Relaxed structures from a DFT study of Pt on Si's site at the perfect 60° dislocation in Si (Fd-3m)

They can include metastable forms and reference structures, such as a clean host or a free molecule. Learned potentials proposed many of the starting structures, and made any amorphous part.

The defect in the dipole's cell (PtSi575), relaxed in r2SCAN:
576
Lattice="18.2425 -18.9558 -1.0481 21.6862 18.9558 0.6063 0 0 15.3992" pbc="T T T"
Si 23.824 -0.408 -0.168
Si 25.961 0.442 -0.185
Si 17.628 -2.763 -0.058
Si 19.822 -16.197 0.004
Si 22.109 -15.4 0.018
Si 15.478 -3.598 0.007
Si 22.108 -3.563 -0.029
Si 24.317 -2.744 -0.008
Si 15.48 -15.43 0.06
Si 15.634 -13.079 0.13
Si 22.276 -13.032 0.069
Si 24.551 -12.27 0.111
Si 17.841 -12.249 0.084
Si 17.888 -9.89 0.103
Si 24.599 -9.876 0.108
Si 20.101 -9.087 0.08
Si 13.496 -6.832 0.141
Si 20.049 -6.724 0.05
Si 26.848 -6.65 0.123
Si 15.639 -5.951 0.085
Si 22.262 -5.928 0.051
Si 29.098 -3.304 0.141
Si 11.296 -3.178 0.14
Si 13.534 -9.15 0.17
Si 26.857 -9.075 0.168
Si 29.101 -5.758 0.184
Si 11.333 -9.88 0.337
Si 31.54 -2.632 0.345
Si 10.894 -0.928 0.328
Si 32.229 -0.322 0.44
Si 9.12 -6.142 0.476
Si 38.794 -0.419 0.502
Si 34.503 0.401 0.508
Si 6.903 -6.783 0.597
Si 9.14 -3.856 0.583
Si 4.988 -2.744 0.748
Si 34.946 2.736 0.723
Si 30.79 3.844 0.894
Si 33.019 6.771 0.875
Si 5.436 -0.409 0.962
Si 7.711 0.312 1.034
Si 1.145 0.417 0.966
Si 30.804 6.129 1
Si 8.405 2.621 1.132
Si 28.577 9.867 1.134
Si 29.044 0.917 1.153
Si 28.636 3.165 1.343
Si 10.848 3.291 1.345
Si 10.851 5.745 1.3
Si 26.426 6.817 1.341
Pt 19.774 8.947 1.288
Si 13.107 9.062 1.313
Si 26.373 9.135 1.303
Si 21.915 9.885 1.334
Si 24.291 13.072 1.332
Si 24.286 5.933 1.408
Si 13.106 6.636 1.368
Si 15.368 9.862 1.367
Si 22.076 12.239 1.359
Si 15.401 12.258 1.363
Si 17.673 13.023 1.389
Si 24.453 15.424 1.405
Si 15.62 2.714 1.508
Si 17.832 3.524 1.532
Si 24.455 3.58 1.487
Si 17.687 5.888 1.468
Si 17.833 15.392 1.452
Si 20.118 16.194 1.463
Si 22.31 2.734 1.568
Si 19.911 6.644 1.643
Si 13.974 -0.462 1.677
Si 20.54 -0.42 1.738
Si 16.115 0.378 1.671
Si 22.719 0.394 1.748
Si 27.186 -0.294 1.762
Si 18.757 -15.396 1.94
Si 18.756 -3.572 1.883
Si 25.548 -3.502 1.949
Si 14.374 -2.813 1.926
Si 20.942 -2.767 1.875
Si 16.52 -16.234 1.963
Si 18.929 -13.037 1.998
Si 21.169 -12.237 1.994
Si 21.221 -9.87 2.005
Si 16.792 -9.099 2.033
Si 23.461 -9.082 2.023
Si 16.736 -6.746 2.01
Si 23.423 -6.702 1.987
Si 18.921 -5.932 1.968
Si 25.659 -5.886 2.025
Si 12.361 -3.909 2.043
Si 27.788 -2.608 2.002
Si 14.572 -12.26 2.062
Si 14.607 -9.924 2.091
Si 27.985 -9.922 2.111
Si 30.236 -6.62 2.133
Si 12.429 -6.191 2.118
Si 32.527 -5.881 2.234
Si 10.223 -9.162 2.298
Si 32.642 -3.494 2.275
Si 34.989 -2.759 2.335
Si 31.169 0.714 2.262
Si 10.222 -6.863 2.36
Si 35.5 -0.427 2.429
Si 37.769 0.385 2.446
Si 5.847 -5.968 2.541
Si 8.118 -2.953 2.542
Si 5.93 -3.64 2.64
Si 33.953 3.617 2.665
Si 10.844 -0.901 2.774
Si 31.749 2.939 2.76
Si 34.052 5.947 2.77
Si 2.189 -0.397 2.889
Si 4.479 0.406 2.931
Si 8.565 -0.671 2.955
Si 4.955 2.744 2.99
Si 29.708 6.828 2.974
Si 29.681 9.131 3.029
Si 7.303 3.465 3.059
Si 7.425 5.856 3.093
Si 27.542 6.049 3.246
Si 9.715 6.598 3.2
Si 11.976 9.901 3.218
Si 25.245 9.929 3.198
Si 25.321 12.256 3.244
Si 12.15 2.619 3.327
Si 14.285 5.866 3.318
Si 23.171 6.716 3.329
Si 16.517 9.039 3.284
Si 23.043 9.071 3.252
Si 18.798 9.752 3.261
Si 18.801 12.156 3.272
Si 21.013 13.022 3.307
Si 25.556 2.793 3.428
Si 14.396 3.484 3.395
Si 27.64 3.724 3.375
Si 16.52 6.664 3.364
Si 21.189 15.386 3.373
Si 23.432 16.22 3.36
Si 12.688 0.3 3.505
Si 18.992 2.726 3.482
Si 21.199 3.466 3.516
Si 21.036 5.794 3.475
Si 17.22 -0.437 3.64
Si 19.383 0.382 3.636
Si 23.93 -0.399 3.698
Si 26.094 0.485 3.692
Si 22.111 -3.559 3.821
Si 17.633 -2.778 3.8
Si 24.328 -2.746 3.844
Si 19.822 -16.196 3.853
Si 15.463 -15.428 3.895
Si 22.106 -15.394 3.867
Si 22.274 -13.028 3.917
Si 17.839 -12.25 3.932
Si 20.101 -9.086 3.928
Si 20.05 -6.722 3.897
Si 15.636 -5.961 3.94
Si 22.265 -5.926 3.899
Si 15.485 -3.608 3.852
Si 11.217 -3.003 3.853
Si 15.627 -13.074 3.968
Si 24.549 -12.267 3.958
Si 17.887 -9.89 3.952
Si 24.598 -9.874 3.956
Si 13.535 -9.183 4.048
Si 26.856 -9.077 4.015
Si 13.506 -6.874 4.045
Si 26.844 -6.652 3.971
Si 29.095 -5.763 4.028
Si 29.083 -3.312 3.981
Si 11.327 -9.903 4.189
Si 31.507 -2.639 4.182
Si 32.057 -0.301 4.202
Si 9.126 -6.099 4.311
Si 34.401 0.413 4.315
Si 6.909 -6.758 4.435
Si 9.13 -3.801 4.406
Si 38.806 -0.431 4.354
Si 5.012 -2.748 4.615
Si 34.921 2.738 4.555
Si 33.007 6.745 4.731
Si 1.134 0.419 4.808
Si 30.796 3.785 4.769
Si 5.535 -0.423 4.853
Si 30.794 6.084 4.861
Si 7.88 0.288 4.972
Si 8.435 2.625 4.993
Si 28.567 9.889 4.968
Si 26.416 6.856 5.136
Si 26.352 9.166 5.106
Si 10.859 3.295 5.204
Si 10.85 5.746 5.155
Si 24.29 5.94 5.247
Si 13.101 6.631 5.22
Si 19.836 9.037 5.25
Si 13.109 9.056 5.157
Si 15.375 9.851 5.213
Si 22.036 9.868 5.223
Si 15.407 12.242 5.206
Si 22.09 12.231 5.229
Si 17.687 12.977 5.216
Si 24.298 13.062 5.2
Si 28.712 2.987 5.329
Si 24.445 3.582 5.34
Si 17.676 5.892 5.308
Si 19.893 6.673 5.338
Si 17.845 15.359 5.283
Si 24.469 15.417 5.271
Si 20.119 16.181 5.307
Si 15.612 2.716 5.354
Si 22.32 2.699 5.442
Si 17.828 3.525 5.384
Si 13.842 -0.508 5.5
Si 16.009 0.368 5.506
Si 20.554 -0.426 5.57
Si 22.729 0.372 5.585
Si 18.76 -3.579 5.738
Si 20.943 -2.771 5.726
Si 27.246 -0.321 5.686
Si 16.505 -16.231 5.803
Si 18.75 -15.4 5.787
Si 18.924 -13.04 5.848
Si 21.166 -12.241 5.845
Si 23.419 -6.707 5.838
Si 18.928 -5.936 5.819
Si 12.287 -3.741 5.807
Si 25.543 -3.511 5.803
Si 14.375 -2.817 5.764
Si 14.589 -12.273 5.917
Si 21.219 -9.873 5.855
Si 16.796 -9.097 5.884
Si 23.46 -9.087 5.874
Si 16.743 -6.744 5.861
Si 12.38 -6.066 5.934
Si 25.655 -5.894 5.877
Si 27.789 -2.639 5.86
Si 14.622 -9.948 5.95
Si 27.986 -9.917 5.958
Si 30.238 -6.615 5.978
Si 10.222 -9.145 6.135
Si 32.529 -5.875 6.075
Si 32.645 -3.482 6.11
Si 10.212 -6.843 6.199
Si 34.994 -2.767 6.163
Si 35.464 -0.423 6.229
Si 31.366 0.659 6.218
Si 37.75 0.386 6.273
Si 5.876 -5.958 6.399
Si 8.184 -2.951 6.416
Si 29.089 0.886 6.408
Si 5.98 -3.628 6.505
Si 33.994 3.631 6.525
Si 31.809 2.941 6.633
Si 34.067 5.956 6.624
Si 2.169 -0.393 6.72
Si 4.439 0.418 6.741
Si 4.953 2.749 6.832
Si 29.7 6.849 6.814
Si 8.77 -0.727 6.913
Si 7.301 3.48 6.9
Si 7.422 5.867 6.939
Si 29.679 9.149 6.862
Si 9.713 6.605 7.05
Si 27.57 3.894 7.141
Si 27.495 6.177 7.064
Si 23.135 9.079 7.139
Si 11.979 9.906 7.065
Si 25.316 9.911 7.079
Si 25.356 12.248 7.104
Si 12.154 2.591 7.186
Si 14.395 3.479 7.248
Si 14.286 5.865 7.169
Si 16.52 6.679 7.213
Si 23.196 6.726 7.181
Si 16.486 9.059 7.159
Si 18.719 9.847 7.171
Si 18.774 12.216 7.16
Si 21.009 13.025 7.164
Si 21.181 15.386 7.224
Si 23.417 16.225 7.204
Si 18.998 2.738 7.331
Si 25.56 2.793 7.265
Si 21.184 3.539 7.336
Si 21.017 5.899 7.266
Si 12.754 0.276 7.428
Si 17.221 -0.425 7.454
Si 23.831 -0.421 7.548
Si 19.399 0.391 7.465
Si 25.962 0.441 7.516
Si 17.625 -2.767 7.643
Si 19.822 -16.198 7.702
Si 22.109 -15.4 7.717
Si 15.475 -3.601 7.707
Si 22.108 -3.565 7.673
Si 24.321 -2.752 7.7
Si 15.479 -15.428 7.755
Si 15.633 -13.077 7.827
Si 22.276 -13.032 7.768
Si 24.552 -12.27 7.812
Si 17.84 -12.249 7.783
Si 17.887 -9.89 7.802
Si 24.602 -9.876 7.808
Si 20.101 -9.087 7.78
Si 13.493 -6.833 7.841
Si 20.049 -6.725 7.751
Si 26.849 -6.649 7.822
Si 15.637 -5.953 7.784
Si 22.262 -5.93 7.751
Si 29.098 -3.304 7.837
Si 11.297 -3.18 7.84
Si 13.528 -9.151 7.868
Si 26.862 -9.075 7.868
Si 29.102 -5.758 7.881
Si 11.325 -9.879 8.034
Si 31.54 -2.633 8.037
Si 10.893 -0.932 8.03
Si 32.228 -0.321 8.135
Si 9.123 -6.142 8.175
Si 38.794 -0.42 8.199
Si 34.501 0.407 8.192
Si 6.908 -6.783 8.295
Si 9.142 -3.857 8.282
Si 4.99 -2.744 8.448
Si 34.945 2.741 8.413
Si 30.79 3.845 8.594
Si 33.018 6.772 8.575
Si 5.436 -0.409 8.662
Si 7.711 0.311 8.734
Si 1.145 0.415 8.663
Si 30.803 6.131 8.7
Si 8.403 2.62 8.832
Si 28.59 9.867 8.833
Si 29.045 0.919 8.854
Si 28.636 3.167 9.045
Si 10.845 3.289 9.046
Si 10.847 5.743 9.001
Si 26.432 6.82 9.043
Si 13.093 9.06 9.015
Si 26.392 9.137 9
Si 24.3 13.07 9.037
Si 24.291 5.936 9.108
Si 13.1 6.633 9.069
Si 19.838 9.07 9.099
Si 15.347 9.862 9.072
Si 22.044 9.879 9.067
Si 22.094 12.239 9.08
Si 15.395 12.257 9.061
Si 17.667 13.023 9.084
Si 17.831 15.394 9.143
Si 24.457 15.422 9.107
Si 15.626 2.723 9.206
Si 17.834 3.543 9.232
Si 24.458 3.583 9.186
Si 17.68 5.909 9.153
Si 19.89 6.707 9.174
Si 20.117 16.192 9.159
Si 22.31 2.746 9.278
Si 13.976 -0.459 9.377
Si 20.541 -0.417 9.439
Si 16.116 0.385 9.37
Si 27.187 -0.292 9.462
Si 22.717 0.402 9.457
Si 18.757 -15.394 9.638
Si 18.756 -3.571 9.584
Si 14.375 -2.81 9.627
Si 20.941 -2.765 9.575
Si 16.519 -16.229 9.659
Si 18.929 -13.035 9.697
Si 21.169 -12.237 9.694
Si 21.222 -9.87 9.704
Si 16.79 -9.098 9.732
Si 23.462 -9.082 9.722
Si 16.735 -6.745 9.71
Si 23.424 -6.702 9.687
Si 18.921 -5.931 9.668
Si 25.66 -5.887 9.727
Si 12.362 -3.908 9.745
Si 25.55 -3.503 9.654
Si 27.79 -2.608 9.702
Si 14.572 -12.26 9.762
Si 14.604 -9.924 9.789
Si 27.985 -9.921 9.814
Si 30.232 -6.618 9.831
Si 12.431 -6.19 9.819
Si 32.519 -5.876 9.932
Si 10.226 -9.162 10.002
Si 32.638 -3.487 9.97
Si 34.977 -2.731 10.015
Si 31.171 0.714 9.96
Si 10.224 -6.862 10.061
Si 35.495 -0.408 10.115
Si 37.768 0.392 10.14
Si 5.863 -5.96 10.243
Si 8.125 -2.949 10.242
Si 5.938 -3.634 10.341
Si 33.954 3.615 10.362
Si 10.847 -0.897 10.475
Si 31.751 2.939 10.459
Si 34.052 5.946 10.469
Si 2.19 -0.393 10.589
Si 4.479 0.409 10.63
Si 8.569 -0.668 10.655
Si 4.955 2.745 10.69
Si 29.709 6.83 10.677
Si 29.685 9.132 10.734
Si 7.303 3.466 10.759
Si 7.426 5.858 10.794
Si 9.717 6.599 10.903
Si 11.976 9.904 10.925
Si 25.306 9.94 10.918
Si 25.343 12.266 10.948
Si 12.155 2.625 11.027
Si 14.294 5.879 11.017
Si 27.542 6.052 10.951
Si 23.186 6.732 11.032
Si 16.489 9.076 11.009
Si 23.137 9.087 10.983
Si 18.72 9.873 11.014
Si 18.773 12.242 11.009
Si 21.014 13.038 11.012
Si 25.555 2.798 11.129
Si 14.402 3.495 11.094
Si 27.641 3.727 11.078
Si 21.001 5.93 11.119
Si 16.528 6.695 11.063
Si 21.19 15.398 11.074
Si 23.434 16.226 11.06
Si 12.691 0.305 11.205
Si 18.996 2.75 11.18
Si 21.175 3.567 11.182
Si 17.224 -0.424 11.338
Si 19.387 0.401 11.334
Si 23.927 -0.388 11.402
Si 26.094 0.489 11.392
Si 22.112 -3.557 11.52
Si 17.635 -2.768 11.499
Si 24.327 -2.739 11.548
Si 19.822 -16.191 11.552
Si 15.464 -15.429 11.594
Si 22.106 -15.392 11.566
Si 22.274 -13.027 11.617
Si 17.839 -12.25 11.631
Si 20.101 -9.085 11.627
Si 20.051 -6.721 11.597
Si 15.638 -5.957 11.64
Si 22.266 -5.924 11.598
Si 15.488 -3.602 11.552
Si 11.219 -2.999 11.555
Si 15.628 -13.075 11.667
Si 24.549 -12.266 11.659
Si 17.887 -9.89 11.65
Si 24.598 -9.874 11.656
Si 13.537 -9.182 11.749
Si 26.856 -9.077 11.718
Si 13.509 -6.872 11.746
Si 26.845 -6.653 11.673
Si 29.095 -5.762 11.73
Si 29.083 -3.311 11.681
Si 11.33 -9.904 11.892
Si 31.507 -2.637 11.882
Si 32.058 -0.3 11.902
Si 9.132 -6.096 12.014
Si 34.402 0.413 12.015
Si 6.917 -6.755 12.138
Si 9.133 -3.798 12.107
Si 38.805 -0.416 12.051
Si 5.017 -2.743 12.313
Si 34.921 2.738 12.255
Si 33.01 6.743 12.433
Si 1.134 0.426 12.507
Si 30.799 3.785 12.469
Si 5.538 -0.418 12.553
Si 30.796 6.084 12.562
Si 7.883 0.292 12.672
Si 8.438 2.628 12.693
Si 28.584 9.892 12.683
Si 26.413 6.861 12.841
Si 26.373 9.171 12.829
Si 10.865 3.302 12.905
Si 10.861 5.752 12.857
Si 13.115 6.642 12.925
Si 13.113 9.068 12.873
Si 15.376 9.871 12.936
Si 22.048 9.892 12.906
Si 15.395 12.266 12.91
Si 22.1 12.254 12.93
Si 17.645 13.083 12.9
Si 24.309 13.074 12.896
Si 28.714 2.987 13.029
Si 24.444 3.59 13.042
Si 17.683 5.919 13.007
Si 24.284 5.947 12.956
Si 19.884 6.739 13.046
Si 19.835 9.109 12.951
Si 17.823 15.43 12.975
Si 24.475 15.427 12.971
Si 20.115 16.204 13.003
Si 15.619 2.729 13.053
Si 22.295 2.766 13.123
Si 17.833 3.548 13.083
Si 13.847 -0.501 13.2
Si 16.014 0.379 13.205
Si 20.554 -0.416 13.267
Si 22.714 0.416 13.272
Si 18.763 -3.572 13.436
Si 20.946 -2.764 13.424
Si 27.247 -0.32 13.385
Si 16.505 -16.229 13.505
Si 18.749 -15.4 13.488
Si 18.924 -13.04 13.548
Si 21.166 -12.24 13.545
Si 23.419 -6.707 13.538
Si 18.93 -5.931 13.518
Si 12.29 -3.738 13.508
Si 25.544 -3.511 13.502
Si 14.378 -2.811 13.464
Si 14.59 -12.274 13.618
Si 21.218 -9.872 13.554
Si 16.798 -9.096 13.584
Si 23.458 -9.086 13.573
Si 16.745 -6.741 13.56
Si 12.383 -6.063 13.635
Si 25.655 -5.893 13.577
Si 27.79 -2.639 13.561
Si 14.625 -9.949 13.651
Si 27.985 -9.917 13.662
Si 30.236 -6.612 13.682
Si 10.23 -9.145 13.84
Si 32.524 -5.868 13.782
Si 32.641 -3.476 13.816
Si 10.215 -6.842 13.901
Si 34.987 -2.751 13.877
Si 35.461 -0.414 13.938
Si 31.368 0.657 13.92
Si 37.75 0.39 13.976
Si 5.877 -5.956 14.099
Si 8.184 -2.949 14.116
Si 29.09 0.885 14.108
Si 5.979 -3.626 14.206
Si 33.997 3.625 14.229
Si 31.811 2.939 14.333
Si 34.069 5.951 14.326
Si 2.173 -0.381 14.419
Si 4.442 0.423 14.441
Si 4.955 2.752 14.532
Si 29.701 6.849 14.515
Si 8.77 -0.725 14.612
Si 7.303 3.482 14.599
Si 7.424 5.868 14.638
Si 29.689 9.15 14.573
Si 9.715 6.606 14.75
Si 27.569 3.894 14.84
Si 27.495 6.176 14.764
Si 23.098 9.085 14.839
Si 11.975 9.908 14.771
Si 25.297 9.918 14.789
Si 18.755 12.341 14.808
Si 25.354 12.253 14.804
Si 21.01 13.069 14.849
Si 12.162 2.6 14.886
Si 14.406 3.493 14.948
Si 14.314 5.886 14.874
Si 16.557 6.714 14.926
Si 23.18 6.733 14.888
Si 16.559 9.103 14.874
Si 18.793 10.028 14.862
Si 21.188 15.418 14.918
Si 23.423 16.242 14.901
Si 18.998 2.745 15.028
Si 25.558 2.793 14.965
Si 21.171 3.575 15.044
Si 20.987 5.957 15.003
Si 12.757 0.282 15.128
Si 17.224 -0.42 15.152
Si 19.403 0.396 15.164
